Relaxed structures: Ni(111) on Ga2O3(100) (β-gallia structure)

The metal film is strained to fit the substrate, and the learned potential PET-MAD placed it. DFT then relaxed the substrate's upper half and the film's two nearest planes, with the rest of the film rigid.

The substrate's slab alone (24 Ga and 36 O atoms), relaxed in r2SCAN+rVV10:
60
Lattice="3.0323 5.7942 0 -6.0645 5.7942 0 0 0 29.1267" pbc="T T F"
O -3.031 3.113 5.521
O 0.002 3.113 5.521
O -3.033 5.622 5.5
O -0.001 5.622 5.5
O -3.031 8.907 5.521
O -3.034 11.416 5.5
Ga -4.549 4.37 5.765
Ga -1.517 4.37 5.765
Ga 1.515 4.37 5.765
Ga 0.001 1.465 6.404
Ga -3.031 7.26 6.404
Ga 0.001 7.26 6.404
O -1.515 1.456 7.475
O -4.548 7.25 7.475
O -1.515 7.25 7.475
O -4.547 4.403 7.658
O -1.515 4.403 7.658
O 1.517 4.403 7.658
Ga -3.031 4.366 8.669
Ga 0.001 4.366 8.669
Ga -3.031 10.161 8.669
Ga -1.516 1.556 9.451
O 0 2.764 9.529
Ga -4.548 7.35 9.451
Ga -1.516 7.35 9.451
O -3.032 8.558 9.529
O 0 8.558 9.529
O 0 0.158 9.618
O -3.032 5.952 9.618
O 0 5.952 9.618
O -4.55 7.124 11.445
O -1.517 7.124 11.445
O 1.515 7.124 11.445
O -4.55 4.547 11.51
O -1.518 4.547 11.51
O 1.514 4.547 11.51
Ga -3.034 5.748 11.637
Ga -0.002 5.748 11.637
Ga -3.034 11.542 11.637
Ga -1.517 2.938 12.362
Ga 1.515 2.938 12.362
Ga -1.517 8.733 12.362
O -3.034 2.902 13.379
O -0.001 2.902 13.379
O -3.034 8.697 13.379
O -0.003 0.044 13.585
O -3.035 5.839 13.585
O -0.003 5.839 13.585
Ga -4.551 5.826 14.648
Ga -1.519 5.826 14.648
Ga 1.513 5.826 14.648
Ga -3.035 2.922 15.269
Ga -0.002 2.922 15.269
Ga -3.035 8.716 15.269
O -1.519 1.672 15.533
O -1.519 4.178 15.514
O 1.514 4.178 15.514
O -4.551 7.466 15.533
O -1.519 7.466 15.533
O -1.519 9.972 15.514

The strained film alone (40 Ni atoms), relaxed in r2SCAN+rVV10:
40
Lattice="3.0323 5.7942 0 -6.0645 5.7942 0 0 0 29.1267" pbc="T T F"
Ni 0.345 1.691 17.774
Ni -2.081 2.271 17.774
Ni -0.262 4.009 17.774
Ni -2.687 4.588 17.774
Ni -5.113 5.168 17.774
Ni 1.558 5.747 17.774
Ni -0.868 6.327 17.774
Ni -3.294 6.906 17.774
Ni -1.475 8.644 17.774
Ni -3.9 9.224 17.774
Ni -1.029 1.302 19.749
Ni 0.79 3.041 19.749
Ni -1.636 3.62 19.749
Ni -4.062 4.199 19.749
Ni 0.183 5.358 19.749
Ni -2.242 5.938 19.749
Ni -4.668 6.517 19.749
Ni -0.423 7.676 19.749
Ni -2.849 8.255 19.749
Ni -3.455 10.573 19.749
Ni 0.024 0.333 21.731
Ni -0.582 2.651 21.731
Ni -3.008 3.23 21.731
Ni 1.237 4.389 21.731
Ni -1.189 4.968 21.731
Ni -3.615 5.548 21.731
Ni 0.63 6.707 21.731
Ni -1.795 7.286 21.731
Ni -4.221 7.866 21.731
Ni -2.402 9.604 21.731
Ni 0.428 1.685 23.733
Ni -1.997 2.265 23.733
Ni -0.178 4.003 23.733
Ni -2.604 4.582 23.733
Ni -5.03 5.162 23.733
Ni 1.641 5.741 23.733
Ni -0.784 6.321 23.733
Ni -3.21 6.9 23.733
Ni -1.391 8.638 23.733
Ni -3.817 9.218 23.733
